Relaxed structures: amorphous B57C24N13H6 at 2.337 g/cm³

A learned potential made each cell by melting and quenching, and DFT then relaxed it at 0 K.

A cell of the glass, at a fixed density (B60C25H6N14), relaxed in r2SCAN+rVV10:
105
Lattice="9.3517 0 0 0 9.3517 0 0 0 9.3517" pbc="T T T"
B 4.254 0.465 0.097
B 8.905 2.29 0.095
B 4.358 5.569 0.122
C 3.326 2.732 0.294
B 8.953 5.659 0.597
C 8.065 1.03 0.696
B 4.832 2.465 0.691
B 7.307 2.723 0.707
N 7.463 5.543 0.84
B 9.116 8.092 0.96
C 1.395 7.545 1.051
B 2.275 1.863 1.21
B 0.777 2.647 1.209
B 5.279 6.824 1.396
B 3.144 0.259 1.472
N 4.321 5.775 1.547
C 0.297 6.659 1.545
B 7.237 0.27 1.734
B 4.786 0.767 1.77
B 3.434 3.071 1.84
C 8.695 9.327 1.836
N 0.498 3.736 2.132
B 2.17 8.399 2.057
C 7.267 3.288 2.204
B 7.371 4.867 2.154
C 4.804 2.308 2.262
C 5.956 0.026 2.479
B 3.446 1.482 2.603
B 5.879 7.83 2.59
C 2.896 4.112 2.839
B 3.709 5.35 2.805
B 8.672 3.387 2.91
B 1.455 4.531 2.909
B 6.121 2.667 3.069
B 9.281 6.466 3.051
B 9.317 9.266 3.256
C 8.01 5.564 3.457
B 1.586 8.841 3.651
H 4.092 8.096 3.885
B 6.306 0.547 3.975
C 4.272 5.973 4.042
B 2.878 1.513 4.115
C 0.977 5.575 4.085
C 4.765 7.253 4.088
C 6.189 7.431 4.156
B 0.232 7.88 4.24
B 2.854 3.328 4.277
B 9.055 4.695 4.336
B 6.868 6.028 4.386
C 6.363 2.055 4.497
C 9.093 3.12 4.477
B 8.273 8.888 4.684
C 6.704 8.672 4.824
B 7.906 2.182 4.948
B 1.308 2.639 4.87
B 4.952 4.841 4.905
B 2.237 0.312 5.166
N 4.179 3.591 5.152
B 1.928 6.23 5.198
H 4.37 0.145 5.312
B 1.621 7.977 5.273
C 3.722 1.021 5.412
N 6.279 5.133 5.417
B 4.994 2.28 5.467
B 8.986 0.787 5.586
C 1.063 1.332 5.812
B 2.685 3.885 5.947
H 6.469 8.683 5.892
B 9.249 8.242 6.004
N 2.539 5.359 6.176
H 9.341 5.251 6.318
H 3.828 7.63 6.422
B 1.333 9.241 6.609
B 6.961 5.004 6.699
B 3.647 1.669 6.95
B 8.262 1.519 6.985
N 5.208 2.086 7.018
B 1.205 2.216 7.131
N 4.173 6.999 7.138
C 2.576 2.904 7.199
B 3.436 5.783 7.215
B 8.932 5.517 7.411
B 8.43 7.508 7.369
B 5.864 0.782 7.542
N 7.141 3.771 7.462
N 7.262 0.766 7.634
C 7.526 6.255 7.57
N 9.218 2.32 7.821
B 3.459 0.269 7.923
B 6.05 2.941 7.899
C 1.938 9.158 8.086
B 4.957 7.586 8.156
C 4.95 9.116 8.223
B 3.093 3.611 8.443
B 8.399 3.613 8.36
N 3.66 4.945 8.408
H 1.107 4.519 8.686
C 0.081 4.883 8.685
C 8.824 8.24 8.734
B 8.022 0.154 8.761
B 6.874 6.08 9.019
B 1.111 8.216 9.012
N 5.454 6.634 9.21
B 2.557 0.778 9.256
N 6.016 2.769 9.322

A cell of the glass, at a fixed density (B59C25H6N13), relaxed in r2SCAN+rVV10:
103
Lattice="9.284 0 0 0 9.284 0 0 0 9.284" pbc="T T T"
B 6.061 2.782 0.094
N 3.337 8.271 0.108
N 2.54 3.925 0.17
B 6.214 5.65 0.223
B 4.53 7.385 0.156
C 7.865 1.088 0.285
B 1.505 5.06 0.312
B 6.012 8.505 0.529
B 8.961 9.188 0.569
H 5.308 0.179 0.725
N 3.162 1.526 0.656
B 3.895 4.569 0.682
B 2.439 0.222 0.883
B 2.332 2.637 0.974
B 8.514 5.749 1.072
N 0.406 4.831 1.188
N 6.006 2.377 1.472
B 6.861 1.219 1.565
C 7.072 5.37 1.57
C 8.377 8.145 1.627
C 6.862 8.079 1.832
N 1.214 2.521 1.865
N 4.224 3.976 1.946
B 0.248 3.6 1.967
B 6.298 6.638 2.246
N 1.946 0.124 2.419
B 4.949 2.774 2.376
C 9.217 7.527 2.541
B 7.189 4.214 2.63
C 6.655 0.091 2.704
B 1.019 1.309 2.663
B 1.416 7.969 2.727
N 8.388 3.402 2.821
C 4.92 6.297 3.039
B 4.139 4.897 3.058
N 2.447 7.024 3.103
B 3.85 7.424 3.189
B 5.275 0.389 3.382
B 3.027 0.497 3.406
N 4.116 8.82 3.432
H 7.423 0.128 3.488
H 6.37 4.082 3.483
B 8.762 6.564 3.674
N 0.13 1.257 3.76
B 2.021 5.779 3.753
B 4.682 1.979 3.878
B 8.476 2.367 3.871
C 3.028 4.582 4.128
B 5.871 6.361 4.217
C 3.093 1.806 4.305
C 0.607 5.678 4.277
C 7.347 6.5 4.351
H 0.765 8.459 4.35
B 2.255 3.193 4.518
B 6.027 2.115 4.697
B 0.319 0.185 4.828
C 7.435 2.26 5.044
N 1.028 3.342 5.328
B 0.226 4.567 5.319
B 3.513 4.907 5.53
B 2.841 1.128 5.62
B 6.647 5.866 5.584
B 0.923 6.478 5.603
B 7.986 7.052 5.773
B 8.153 8.655 5.944
B 4.947 5.869 5.951
B 7.069 3.255 6.241
B 2.196 7.435 6.165
B 1.741 9.108 6.292
B 8.127 1.697 6.403
H 5.335 8.844 6.428
B 0.109 0.491 6.519
B 0.589 2.501 6.533
B 8.283 4.498 6.535
C 4.606 4.458 6.643
B 3.927 7.091 6.666
B 9.074 6.041 6.756
C 7.754 0.284 7.033
B 5.527 3.259 6.997
B 7.384 5.931 7.018
C 3.099 4.58 7.063
B 2.818 0.918 7.19
C 8.468 3.045 7.348
C 4.867 8.288 7.255
B 2.598 6.104 7.36
C 1.774 2.151 7.522
B 4.267 5.658 7.714
B 1.305 0.606 7.886
B 2.507 3.443 7.98
B 3.926 9.215 8.099
C 0.17 6.424 8.187
C 5.107 2.527 8.275
B 6.084 7.813 8.298
C 7.025 6.464 8.436
B 7.216 0.073 8.478
C 1.59 6.331 8.625
B 7.964 2.408 8.681
B 4.056 1.505 8.76
C 8.41 6.554 9.04
H 7.191 3.412 9.137
B 1.947 7.804 9.101
C 4.625 5.761 9.272
C 1.102 9.107 9.261

A cell of the glass, at a fixed density (B59C25H7N14), relaxed in r2SCAN+rVV10:
105
Lattice="9.3251 0 0 0 9.3251 0 0 0 9.3251" pbc="T T T"
B 0.904 1.548 0.017
N 5.584 4.419 0.011
N 3.863 6.382 0.036
N 1.99 0.614 0.149
N 1.421 7.375 0.131
H 8.217 6.135 0.343
N 3.649 2.63 0.405
N 6.131 1.725 0.573
C 5.645 8.391 0.69
C 8.937 1.531 0.836
B 4.301 7.527 0.857
N 7.556 3.957 0.99
B 7.066 7.832 0.993
B 5.352 0.506 1.192
B 8.188 2.783 1.514
B 6.143 4.419 1.52
B 1.855 7.838 1.506
N 3.27 8.015 1.711
B 6.343 2.19 2.013
N 4.342 0.915 2.116
B 4.004 2.445 2.142
H 1 3.983 2.33
H 3.208 5.347 2.343
B 8.952 1.304 2.404
N 5.402 3.241 2.416
C 7.653 7.715 2.414
H 5.3 6.161 2.573
N 1.019 8.069 2.62
C 6.148 5.471 2.747
B 3.676 9.005 2.732
C 7.603 1.884 2.772
B 9.059 7.572 2.924
B 7.341 6.42 3.168
C 1.503 3.933 3.299
B 3.04 3.092 3.421
B 2.804 4.903 3.371
B 5.609 4.241 3.56
C 0.683 1.167 3.656
B 1.471 9.1 3.656
B 1.52 2.444 3.945
N 4.243 8.383 4.012
B 7.833 8.057 4.119
B 7.523 1.832 4.298
C 8.471 6.621 4.326
B 2.977 9.087 4.458
B 4.316 6.946 4.555
C 0.558 4.023 4.691
B 3.857 4.093 4.725
C 3.195 5.777 4.71
B 0.354 5.614 4.804
B 9.053 1.272 4.995
B 4.871 0.054 5.123
B 7.738 0.136 5.096
B 2.891 2.482 5.053
B 1.775 6.591 5.102
B 6.242 1.081 5.236
B 8.545 2.983 5.162
C 5.58 4.16 5.158
C 1.784 8.218 5.19
B 6.677 2.889 5.33
N 5.462 6.831 5.384
C 3.394 1.075 5.667
B 6.067 5.602 5.827
B 1.654 3.576 5.871
B 8.503 6.205 5.912
B 5.522 8.114 6.074
B 3.11 5.017 6.225
B 2.666 9.11 6.234
C 0.705 6.123 6.353
B 0.87 7.752 6.441
B 9.145 2.118 6.572
B 4.82 3.833 6.61
B 7.029 0.289 6.726
B 8.787 0.393 6.708
B 7.708 3.121 6.748
B 6.352 1.959 6.771
C 7.283 5.745 6.823
B 4.228 1.337 7.044
C 1.052 2.868 7.134
B 1.543 4.974 7.15
N 4.231 5.018 7.239
C 6.327 8.275 7.37
C 5.035 2.581 7.45
B 7.808 1.563 7.632
C 7.736 4.474 7.609
H 3.427 7.576 7.563
C 0.362 8.61 7.609
C 3.084 8.61 7.626
B 7.184 7.044 7.772
H 8.793 4.588 7.863
C 4.112 0.301 8.186
C 1.423 2.609 8.402
B 1.773 8.774 8.508
B 5.413 8.784 8.493
B 4.547 5.317 8.638
C 1.89 4.906 8.746
B 9.319 7.667 8.785
B 5.07 2.816 9.045
B 7.063 4.299 8.981
B 2.517 3.454 9.058
H 0.877 4.829 9.182
B 2.419 6.263 9.19
C 7.925 7.082 9.186
B 3.3 1.142 9.28
B 7.602 1.541 9.293

A cell of the glass, at a fixed density (B59C25H6N13), relaxed in r2SCAN+rVV10:
103
Lattice="9.284 0 0 0 9.284 0 0 0 9.284" pbc="T T T"
N 3.196 4.623 0.023
N 6.304 0.731 0.202
B 1.564 6.855 0.246
B 5.65 5.781 0.343
B 9.085 6.916 0.275
H 5.305 0.826 0.397
B 1.909 5.164 0.443
B 6.652 8.496 0.412
B 0.449 4.253 0.461
B 8.407 5.335 0.451
B 6.969 2.206 0.637
B 0.3 1.845 0.869
B 3.037 0.725 1.025
B 4.264 5.051 0.969
C 1.309 0.63 1.309
B 5.677 7.313 1.277
B 8.495 8.161 1.439
C 8.277 1.806 1.613
B 5.763 4.533 1.772
C 6.442 3.12 1.893
C 1.248 4.575 1.889
B 6.601 5.992 1.872
B 1.886 6.164 1.904
B 0.66 7.297 1.858
B 8.863 4.478 1.978
B 8.342 6.281 1.976
C 4.088 9.245 2.031
B 3.471 6.416 2.072
C 4.339 7.694 2.07
B 7.05 7.73 2.157
B 1.915 1.702 2.311
B 0.474 8.951 2.299
C 7.983 3.148 2.41
B 2.109 3.382 2.361
B 8.115 0.44 2.484
B 5.456 0.637 2.502
B 4.234 4.84 2.694
C 5.756 2.138 2.896
C 3.409 3.444 3.021
B 0.467 5.825 2.966
C 6.798 8.976 3.104
B 3.588 0.149 3.555
B 4.598 7.306 3.596
C 2.27 0.978 3.726
B 4.565 2.738 3.675
B 2.064 2.526 3.911
N 8.006 2.721 3.851
C 4.667 5.792 3.934
B 1.127 9.193 3.874
B 6.822 1.993 3.985
N 0.717 6.003 4.413
B 5.957 9.126 4.352
H 1.671 6.321 4.565
C 4.485 8.551 4.584
N 1.087 3.193 4.718
B 9.094 2.494 4.773
H 1.016 8.478 4.82
N 6.501 1.086 5.121
N 4.643 2.719 5.135
C 4.876 5.336 5.216
H 7.13 4.554 5.526
B 0.056 5.689 5.625
N 8.925 1.388 5.733
B 5.378 1.737 5.863
B 4.589 3.952 5.857
C 8.103 4.819 5.915
B 7.686 0.691 5.957
B 1.727 3.419 6.04
B 3.944 8.286 6.037
H 2.648 5.489 6.135
B 5.195 6.142 6.514
B 0.76 1.222 6.67
C 2.197 4.729 6.776
N 4.14 7.098 6.771
N 1.703 2.281 6.854
C 8.813 4.252 6.923
N 3.219 9.228 6.896
C 0.727 5.286 7.081
C 7.438 9.16 7.196
C 5.234 1.509 7.346
N 4.584 3.936 7.336
C 0.803 0.105 7.748
B 3.792 1.002 7.656
B 2.121 8.585 7.673
B 5.626 2.988 7.818
B 6.261 6.187 7.845
B 3.339 4.414 7.889
H 7.396 5.66 7.855
B 6.323 0.631 7.97
B 8.692 8.922 8.032
B 8.485 3.253 8.083
B 6.895 7.821 8.055
B 3.917 7.393 8.208
B 1.841 2.407 8.318
C 6.974 3.234 8.563
N 2.508 7.583 8.613
B 0.59 5.66 8.659
C 2.962 1.421 8.939
B 7.019 4.861 8.924
B 5.431 7.413 8.896
C 0.5 2.862 9.013
B 1.559 0.619 9.068
C 8.173 8.107 9.159

A cell of the glass, at a fixed density (B60C25H6N14), relaxed in r2SCAN+rVV10:
105
Lattice="9.3517 0 0 0 9.3517 0 0 0 9.3517" pbc="T T T"
C 5.088 5.803 0.046
B 2.869 8.235 0.096
B 1.473 2.963 0.293
C 8.918 0.426 0.536
B 0.984 5.325 0.492
B 3.68 5.441 0.589
N 2.179 1.674 0.678
B 7.977 1.666 0.695
B 1.111 0.444 0.845
B 8.461 3.264 0.938
B 7.645 5.76 0.883
B 9.211 6.67 0.884
B 6.073 6.619 1.096
B 6.265 1.64 1.201
B 5.519 3.26 1.248
B 6.234 8.318 1.324
C 0.637 3.791 1.382
B 7.033 4.227 1.353
C 1.885 8.595 1.445
B 8.052 8.766 1.518
B 5.267 0.337 1.66
B 9.343 5.225 1.864
B 2.851 1.562 2.038
C 3.502 4.73 2.007
B 7.27 2.724 2.112
B 3.256 8.653 2.104
N 3.937 0.558 2.157
C 4.315 3.573 2.205
H 2.465 4.43 2.228
C 8.85 7.649 2.202
B 6.758 5.657 2.312
N 3.876 7.381 2.308
B 1.05 7.583 2.262
B 6.747 0.225 2.383
B 3.192 6.181 2.649
B 5.323 7.201 2.609
B 1.071 3.324 2.905
B 8.206 6.557 3.093
C 2.152 2.279 3.246
B 3.7 2.789 3.392
C 0.228 5.539 3.431
C 1.477 6.499 3.454
N 7.47 2.655 3.563
N 6.94 0.243 3.828
C 0.275 4.118 3.989
B 6.838 6.099 4.031
C 5.698 7.25 4.138
B 8.04 3.857 4.171
B 2.793 5.941 4.186
B 7.344 1.5 4.387
B 1.94 1.596 4.629
B 6.634 8.398 4.616
C 4.45 2.476 4.717
B 8.512 6.195 4.693
H 5.462 2.878 4.769
B 1.337 7.44 4.785
N 2.863 0.497 4.956
H 4.25 4.652 5.03
C 7.423 5.035 5.036
B 4.218 0.997 5.22
C 3.61 5.484 5.345
B 4.86 6.6 5.289
N 0.045 7.227 5.368
B 2.571 8.504 5.377
H 3.889 2.975 5.531
B 0.391 3.697 5.508
C 0.965 2.28 5.722
N 7.607 1.694 5.84
N 7.277 8.303 5.941
B 9.036 1.374 6.115
B 8.715 8.281 6.092
C 5.153 0.486 6.365
H 5.394 6.581 6.362
B 7.537 4.503 6.492
N 3.375 8.056 6.489
N 0.095 0.087 6.649
B 6.376 1.579 6.66
N 8.979 4.257 6.66
C 3.008 5.465 6.726
B 6.393 8.93 6.842
B 1.625 2.275 7.152
B 2.983 6.865 7.235
B 4.081 9.094 7.238
B 1.295 0.001 7.52
N 2.288 1.098 7.635
C 6.286 2.523 7.87
C 6.746 3.94 7.857
B 2.401 4.696 7.871
B 0.166 4.27 7.963
C 1.474 3.412 8.179
B 1.168 7.82 8.312
C 6.712 9.136 8.35
H 5.009 6.301 8.423
C 2.45 7.019 8.655
C 9.079 7.346 8.671
B 3.277 1.325 8.826
B 8.754 5.812 8.805
N 3.96 9.153 8.794
B 6.638 1.367 8.865
B 8.152 8.665 8.966
B 4.998 2.372 9.078
B 7.717 4.343 9.072
B 5.814 4.4 9.157
C 2.334 5.632 9.209
B 5.435 9.071 9.265
